Relaxed structures: I41md NbP(001) on I4/mcm Ir3Si(001)

5 cells of NbP(001) on 2 of Ir3Si(001), with [120] along [110]; the film is strained by −0.8% and −0.8% in the plane and +0.9% along its normal. The learned potential PET-MAD placed the film on the substrate, for up to three pairs of terminations. DFT then relaxed up to 6 Å on each side of the interface, with the rest of the substrate held and the rest of the film rigid, and the same atoms of each slab alone.

The interface (36 Ir, 25 Nb, 25 P and 12 Si atoms), relaxed in r2SCAN+rVV10:
98
Lattice="5.2276 5.2276 0 -5.2276 5.2276 0 0 0 38.4" pbc="T T F"
Si 0.001 2.61 6.916
Si -2.611 5.226 6.915
Si 2.617 5.226 6.915
Si 0.001 7.837 6.916
Ir -2.611 2.613 6.952
Ir -0.002 5.224 6.951
Ir -2.611 7.84 6.952
Ir -0.002 10.451 6.951
Ir -0.981 1.631 8.928
Ir 0.982 3.593 8.93
Ir -1.633 4.245 8.931
Ir 3.595 4.245 8.931
Ir -3.595 6.206 8.926
Ir 1.633 6.206 8.926
Ir -0.981 6.859 8.928
Ir 0.982 8.821 8.93
Si -0.002 2.611 10.903
Ir -5.225 5.228 10.902
Si -2.615 5.227 10.903
Ir 0.003 5.228 10.902
Si 2.612 5.227 10.903
Ir -2.613 7.838 10.902
Si -0.002 7.838 10.903
Ir 2.614 7.838 10.902
Ir 0.966 1.646 12.882
Ir -0.967 3.574 12.89
Ir -3.572 4.259 12.889
Ir 1.646 4.263 12.882
Ir -1.644 6.19 12.88
Ir 3.574 6.192 12.887
Ir 0.969 6.879 12.891
Ir -0.964 8.807 12.88
Si 0.041 2.642 14.86
Ir 2.614 2.613 14.885
Ir -0.001 5.226 14.888
Si 2.637 5.199 14.861
Ir 5.227 5.226 14.877
Si -2.637 5.26 14.859
Si -0.043 7.811 14.859
Ir 2.614 7.838 14.935
Ir -0.96 1.672 16.868
Ir 0.952 3.597 16.879
Ir -1.684 4.281 16.895
Ir 3.602 4.269 16.858
Ir -3.604 6.185 16.856
Ir 1.68 6.172 16.897
Ir -0.955 6.855 16.878
Ir 0.959 8.78 16.864
Nb 2.606 2.614 19.057
Nb -0.542 3.575 19.123
Nb -3.606 4.702 19.13
Nb 3.588 5.755 19.13
Nb 0.526 6.882 19.122
P 0.538 1.523 20.102
P 1.508 4.698 20.085
P -1.525 5.758 20.085
P 2.606 7.843 20.148
P -0.555 8.934 20.102
Nb 1.032 3.135 22.015
Nb -2.092 4.192 22.03
Nb 5.219 5.229 22.034
Nb 2.075 6.266 22.029
Nb -1.05 7.322 22.015
P -1.056 2.092 22.989
P 3.12 4.176 22.99
P -0.009 5.229 22.99
P -3.138 6.281 22.99
P 1.038 8.365 22.989
Nb 0.514 1.569 24.899
Nb 1.559 4.706 24.899
Nb -1.577 5.751 24.899
Nb 2.605 7.842 24.899
Nb -0.532 8.888 24.899
P 2.606 2.615 25.86
P -0.53 3.661 25.86
P -3.667 4.707 25.86
P 3.652 5.752 25.86
P 0.515 6.798 25.86
Nb -1.049 2.092 27.756
Nb 3.133 4.183 27.756
Nb -0.004 5.228 27.756
Nb -3.14 6.274 27.756
Nb 1.042 8.365 27.756
P 1.041 3.138 28.736
P -2.096 4.183 28.736
P 5.223 5.229 28.736
P 2.086 6.274 28.736
P -1.05 7.32 28.736
Nb -0.526 3.656 30.674
Nb -3.662 4.701 30.674
Nb 3.657 5.747 30.674
Nb 0.52 6.792 30.674
Nb -2.617 7.838 30.674
P 0.518 1.565 31.579
P 1.563 4.701 31.579
P -1.574 5.747 31.579
P 2.609 7.838 31.579
P -0.528 8.883 31.579

The strained slab of I41md NbP(001) alone (25 Nb and 25 P atoms), relaxed in r2SCAN+rVV10:
50
Lattice="5.2276 5.2276 0 -5.2276 5.2276 0 0 0 25.6" pbc="T T F"
Nb 2.603 2.613 6.592
Nb -0.537 3.66 6.593
Nb -3.674 4.704 6.593
Nb 3.648 5.749 6.593
Nb 0.506 6.797 6.593
P 0.51 1.569 7.45
P 1.555 4.705 7.448
P 2.6 7.84 7.449
P -1.583 5.75 7.451
P -0.536 8.887 7.452
Nb 1.032 3.137 9.369
Nb -2.105 4.182 9.37
Nb 5.214 5.228 9.37
Nb 2.078 6.273 9.369
Nb -1.059 7.319 9.371
P -1.059 2.091 10.337
P 3.123 4.182 10.337
P -0.013 5.227 10.337
P -3.15 6.273 10.337
P 1.032 8.364 10.337
Nb 0.509 1.568 12.236
Nb 1.555 4.705 12.236
Nb -1.582 5.75 12.236
Nb 2.6 7.841 12.236
Nb -0.536 8.887 12.236
P 2.602 2.615 13.197
P -0.535 3.66 13.197
P -3.671 4.706 13.197
P 3.647 5.751 13.197
P 0.511 6.797 13.197
Nb -1.054 2.091 15.093
Nb 3.128 4.182 15.093
Nb -0.008 5.227 15.093
Nb -3.145 6.273 15.093
Nb 1.037 8.364 15.093
P 1.036 3.137 16.073
P -2.101 4.182 16.073
P 5.218 5.228 16.073
P 2.082 6.273 16.073
P -1.055 7.319 16.073
Nb 2.607 2.609 18.011
Nb -0.53 3.655 18.011
Nb -3.667 4.7 18.011
Nb 3.652 5.746 18.011
Nb 0.515 6.791 18.011
P 0.513 1.564 18.916
P 1.559 4.7 18.916
P -1.578 5.746 18.916
P 2.604 7.837 18.916
P -0.532 8.883 18.916

The interface (36 Ir, 25 Nb, 25 P and 12 Si atoms), relaxed in r2SCAN+rVV10:
98
Lattice="5.2276 5.2276 0 -5.2276 5.2276 0 0 0 38.4" pbc="T T F"
Ir 0.954 1.657 6.959
Ir -0.947 3.552 6.973
Ir -3.561 4.271 6.969
Ir 1.667 4.271 6.969
Ir -1.659 6.169 6.965
Ir 3.569 6.169 6.965
Ir 0.954 6.884 6.959
Ir -0.947 8.78 6.973
Si 0.019 2.603 8.898
Si -2.609 5.229 8.899
Ir 0.001 5.223 8.886
Si 2.619 5.229 8.899
Ir -2.614 7.838 8.886
Si 0.019 7.83 8.898
Ir 2.613 7.838 8.886
Ir 0.001 10.45 8.886
Ir -0.979 1.636 10.849
Ir -0.979 6.863 10.849
Ir 0.979 3.594 10.853
Ir -1.635 4.247 10.851
Ir 3.593 4.247 10.851
Ir -3.594 6.206 10.852
Ir 1.634 6.206 10.852
Ir 0.979 8.821 10.853
Si 0.005 2.607 12.848
Si -2.604 5.234 12.804
Si 0.004 7.837 12.845
Ir -2.574 2.577 12.858
Ir 2.58 2.643 12.858
Ir 0.043 5.234 12.859
Si 2.623 5.232 12.885
Ir 5.186 5.233 12.86
Ir -3.582 4.238 14.745
Ir -0.941 3.601 14.843
Ir -1.636 6.218 14.758
Ir 0.986 6.885 14.843
Ir -0.977 8.806 14.836
Ir 0.944 1.63 14.861
Ir 1.658 4.271 14.916
Ir 3.578 6.184 14.939
Si -2.645 5.251 16.619
Si -0.036 2.608 16.834
Si -0.054 7.811 16.846
Ir -2.615 2.675 16.86
Ir 0.021 5.3 16.867
Ir -2.614 7.805 16.86
Ir 0.01 10.351 16.885
Si 2.593 5.238 17.005
Nb -0.59 1.112 19.085
Nb 0.547 4.148 19.088
Nb -2.633 5.251 19.069
Nb 1.47 7.283 19.062
Nb -1.512 8.454 19.078
P 1.582 2.074 20.043
P -1.622 3.193 20.04
P 2.588 5.253 20.087
P -0.583 6.275 20.053
P 0.546 9.455 20.054
Nb 2.076 3.667 21.973
Nb -1.067 4.72 21.965
Nb -4.203 5.781 21.967
Nb 3.109 6.834 21.974
Nb -0.021 7.864 21.977
P -0.021 2.637 22.934
P -3.16 3.686 22.937
P 4.161 4.729 22.937
P 1.024 5.771 22.937
P -2.109 6.815 22.937
Nb 1.547 2.114 24.843
Nb -1.589 3.16 24.843
Nb 2.593 5.251 24.843
Nb -0.544 6.296 24.843
Nb 0.502 9.433 24.843
P -0.542 1.07 25.804
P 0.503 4.206 25.804
P -2.633 5.252 25.804
P 1.549 7.343 25.804
P -1.588 8.388 25.804
Nb -0.016 2.637 27.7
Nb -3.152 3.682 27.7
Nb 4.166 4.728 27.7
Nb 1.03 5.773 27.7
Nb -2.107 6.819 27.7
P 2.074 3.683 28.68
P -1.063 4.728 28.68
P -4.199 5.774 28.68
P 3.12 6.819 28.68
P -0.017 7.865 28.68
Nb -0.538 1.064 30.618
Nb 0.508 4.201 30.618
Nb -2.629 5.246 30.618
Nb 1.553 7.337 30.618
Nb -1.583 8.383 30.618
P 1.551 2.11 31.523
P -1.585 3.156 31.523
P 2.597 5.247 31.523
P -0.54 6.292 31.523
P 0.506 9.429 31.523
